Relaxed structures: R-3m Bi4Te3(10-11) on Fm-3m CaS(100)

2 cells of Bi4Te3(10-11) on 8 of CaS(100), with [1-210] along [01-3]; the film is strained by +2.4% and −0.8% in the plane and −0.3% along its normal. The learned potential PET-MAD placed the film on the substrate, for up to three pairs of terminations. DFT then relaxed up to 6 Å on each side of the interface, with the rest of the substrate held and the rest of the film rigid, and the same atoms of each slab alone.

The interface (48 Bi, 56 Ca, 56 S and 36 Te atoms), relaxed in r2SCAN+rVV10:
196
Lattice="4.0193 8.0386 0 -12.0579 8.0386 0 0 0 56" pbc="T T F"
S -2.006 2.008 6.832
S -6.026 6.027 6.832
S -2.007 6.027 6.832
S 2.013 6.027 6.832
S -10.045 10.046 6.832
S -6.026 10.046 6.832
S -2.006 10.046 6.832
S -6.026 14.066 6.832
Ca -4.016 4.017 6.914
Ca 0.003 4.017 6.914
Ca -12.054 8.036 6.914
Ca -8.035 8.036 6.914
Ca -4.016 8.036 6.914
Ca 0.003 8.036 6.914
Ca -8.035 12.055 6.914
Ca -4.016 12.055 6.914
S 0 -0.001 9.707
Ca -2.007 2.009 9.672
S -4.019 4.019 9.707
S 0.001 4.019 9.707
Ca -6.027 6.028 9.672
Ca -2.007 6.028 9.672
Ca 2.012 6.028 9.672
S -8.038 8.038 9.707
S -4.019 8.038 9.707
S 0 8.038 9.707
Ca -10.046 10.048 9.672
Ca -6.027 10.048 9.672
Ca -2.007 10.048 9.672
S -8.038 12.057 9.707
S -4.019 12.057 9.707
Ca -6.027 14.067 9.672
Ca 0 0 12.53
S -2.01 2.01 12.53
Ca -4.019 4.019 12.53
Ca 0 4.019 12.53
S -6.029 6.029 12.53
S -2.01 6.029 12.53
S 2.01 6.029 12.53
Ca -8.039 8.039 12.53
Ca -4.019 8.039 12.53
Ca 0 8.039 12.53
S -10.048 10.048 12.53
S -6.029 10.048 12.53
S -2.01 10.048 12.53
Ca -8.039 12.058 12.53
Ca -4.019 12.058 12.53
S -6.029 14.068 12.53
S 0 0 15.372
Ca -2.01 2.01 15.372
S -4.019 4.019 15.372
S 0 4.019 15.372
Ca -6.029 6.029 15.372
Ca -2.01 6.029 15.372
Ca 2.01 6.029 15.372
S -8.039 8.039 15.372
S -4.019 8.039 15.372
S 0 8.039 15.372
Ca -10.048 10.048 15.372
Ca -6.029 10.048 15.372
Ca -2.01 10.048 15.372
S -8.039 12.058 15.372
S -4.019 12.058 15.372
Ca -6.029 14.068 15.372
Ca 0 0 18.214
S -2.01 2.01 18.214
Ca -4.019 4.019 18.214
Ca 0 4.019 18.214
S -6.029 6.029 18.214
S -2.01 6.029 18.214
S 2.01 6.029 18.214
Ca -8.039 8.039 18.214
Ca -4.019 8.039 18.214
Ca 0 8.039 18.214
S -10.048 10.048 18.214
S -6.029 10.048 18.214
S -2.01 10.048 18.214
Ca -8.039 12.058 18.214
Ca -4.019 12.058 18.214
S -6.029 14.068 18.214
Ca -2.001 2.014 21.032
S -4.021 4.037 21.029
S -0.003 4.026 21.024
Ca -2.003 6.037 21.04
Ca 2.02 6.018 21.039
S -0.003 8.036 21.011
Ca -10.055 10.043 21.045
S -8.017 12.046 21.048
Ca -6.033 6.038 21.065
S -8.049 8.03 21.067
S -4.012 8.046 21.074
Ca -6.025 10.045 21.079
Ca -2.004 10.052 21.062
S -4.025 12.061 21.081
Ca -6.033 14.061 21.072
S -8.024 16.064 21.064
S -2.028 2.048 23.797
Ca -4.027 4.046 23.791
Ca 0.023 4.01 23.84
S 2.051 5.976 23.81
Ca 0.067 8.047 23.784
Ca -8.07 12.021 23.845
S -6.038 6.04 23.89
S -2.023 6.062 23.93
Ca -8.013 8.045 23.87
Ca 3.955 8.048 23.892
Ca -4.043 8.071 23.89
S -10.062 10.021 23.86
S -6.024 10.057 23.946
S -1.973 10.058 23.927
Ca -3.984 12.044 23.892
S -6.032 14.057 24.069
Te 0.847 7.782 26.806
Te -0.596 3.581 26.95
Bi -1.69 6.321 27
Bi -6.527 13.023 26.953
Bi -9.302 9.161 27.056
Bi -0.299 10.514 27.076
Te -5.123 5.781 27.796
Te -3.051 9.789 27.818
Bi -7.793 15.584 27.976
Bi -10.045 11.831 28.332
Bi -6.569 8.769 28.682
Bi -3.871 12.735 28.742
Te -3.03 2.342 29.726
Te -6.704 11.588 29.803
Te -0.992 6.306 29.885
Te -8.731 7.475 30.187
Bi -3.72 5.208 30.58
Bi -1.659 9.175 30.681
Bi -8.025 14.763 31.185
Bi -10.104 10.738 31.264
Te -4.445 8.12 31.721
Te -2.435 12.14 31.721
Bi -0.709 1.47 32.278
Bi 1.3 5.489 32.278
Bi -7.367 6.972 32.807
Bi -5.357 10.991 32.807
Te -2.232 4.564 33.342
Te -0.222 8.583 33.342
Te -7.981 9.803 33.928
Te -5.971 13.822 33.928
Bi -4.86 3.364 34.458
Bi -2.85 7.384 34.458
Bi -11.52 8.881 34.991
Bi -9.51 12.9 34.991
Te -5.767 6.257 35.55
Te -3.757 10.277 35.55
Bi -0.022 3.626 36.107
Bi 1.987 7.646 36.107
Bi -6.68 9.128 36.636
Bi -4.67 13.147 36.636
Te -3.554 2.701 37.171
Te -1.545 6.72 37.171
Te -9.303 7.94 37.757
Te -7.294 11.959 37.757
Bi -4.173 5.52 38.287
Bi -2.163 9.54 38.287
Bi 1.225 2.999 38.82
Bi 3.235 7.018 38.82
Te -5.08 8.414 39.379
Te -3.07 12.433 39.379
Bi -1.345 1.763 39.936
Bi 0.665 5.783 39.936
Bi -8.002 7.265 40.465
Bi -5.993 11.284 40.465
Te -2.867 4.857 41
Te -0.857 8.877 41
Te -8.616 10.096 41.586
Te -6.606 14.115 41.586
Bi -3.486 7.677 42.116
Bi -1.476 11.696 42.116
Bi -0.097 1.136 42.649
Bi 1.912 5.155 42.649
Te -6.402 6.551 43.208
Te -4.393 10.57 43.208
Bi -0.722 3.963 43.621
Bi 1.288 7.982 43.621
Bi -7.246 9.486 44.389
Bi -5.236 13.505 44.389
Te -4.185 3.041 44.867
Te -2.176 7.06 44.867
Te -9.942 8.326 45.376
Te -7.932 12.345 45.376
Bi -4.993 5.908 45.951
Bi -2.983 9.927 45.951
Bi 0.222 3.513 46.49
Bi 2.232 7.532 46.49
Te -5.669 8.78 46.995
Te -3.659 12.799 46.995
Bi -2.484 2.356 47.297
Bi -0.475 6.375 47.297
Bi -8.909 7.848 48.137
Bi -6.899 11.867 48.137
Te -9.334 10.585 49.181
Te -7.324 14.604 49.181

The strained slab of R-3m Bi4Te3(10-11) alone (48 Bi and 36 Te atoms), relaxed in r2SCAN+rVV10:
84
Lattice="4.0193 8.0386 0 -12.0579 8.0386 0 0 0 38.4" pbc="T T F"
Te -1.507 4.061 7.5
Te 0.502 8.08 7.5
Bi -3.957 2.786 8.536
Bi -1.948 6.806 8.536
Bi -10.361 8.267 9.289
Bi -8.351 12.286 9.289
Te -5.116 5.839 9.637
Te -3.107 9.858 9.637
Bi 1.043 3.071 10.163
Bi 3.053 7.09 10.163
Bi -5.811 8.724 10.76
Bi -3.801 12.743 10.76
Te -2.885 2.276 11.269
Te -0.875 6.295 11.269
Te -8.633 7.569 11.734
Te -6.624 11.588 11.734
Bi -3.556 5.128 12.248
Bi -1.546 9.147 12.248
Bi -10.093 10.664 13.048
Bi -8.083 14.683 13.048
Te -4.428 8.091 13.454
Te -2.418 12.111 13.454
Bi -0.693 1.441 14.011
Bi 1.317 5.46 14.011
Bi -7.351 6.943 14.539
Bi -5.341 10.962 14.539
Te -2.215 4.535 15.075
Te -0.206 8.554 15.075
Te -7.964 9.774 15.66
Te -5.955 13.793 15.66
Bi -4.843 3.335 16.191
Bi -2.834 7.355 16.191
Bi -11.504 8.852 16.723
Bi -9.494 12.872 16.723
Te -5.751 6.228 17.282
Te -3.741 10.248 17.282
Bi -0.006 3.597 17.84
Bi 2.004 7.617 17.84
Bi -6.663 9.099 18.368
Bi -4.654 13.118 18.368
Te -3.538 2.672 18.904
Te -1.528 6.691 18.904
Te -9.287 7.911 19.489
Te -7.277 11.93 19.489
Bi -4.156 5.491 20.02
Bi -2.147 9.511 20.02
Bi 1.242 2.97 20.552
Bi 3.251 6.989 20.552
Te -5.063 8.384 21.111
Te -3.054 12.404 21.111
Bi -1.328 1.734 21.669
Bi 0.681 5.754 21.669
Bi -7.986 7.236 22.198
Bi -5.976 11.255 22.198
Te -2.851 4.828 22.733
Te -0.841 8.848 22.733
Te -8.6 10.067 23.318
Te -6.59 14.086 23.318
Bi -3.469 7.648 23.849
Bi -1.459 11.667 23.849
Bi -0.081 1.107 24.381
Bi 1.929 5.126 24.381
Te -6.386 6.521 24.941
Te -4.376 10.541 24.941
Bi -0.705 3.934 25.354
Bi 1.304 7.953 25.354
Bi -7.229 9.457 26.122
Bi -5.22 13.476 26.122
Te -4.169 3.012 26.6
Te -2.159 7.031 26.6
Te -9.925 8.297 27.108
Te -7.916 12.317 27.108
Bi -4.976 5.879 27.684
Bi -2.967 9.898 27.684
Bi 0.238 3.484 28.222
Bi 2.248 7.503 28.222
Te -5.652 8.751 28.728
Te -3.643 12.77 28.728
Bi -2.468 2.327 29.029
Bi -0.458 6.346 29.029
Bi -8.893 7.819 29.87
Bi -6.883 11.838 29.87
Te -9.317 10.556 30.914
Te -7.308 14.575 30.914
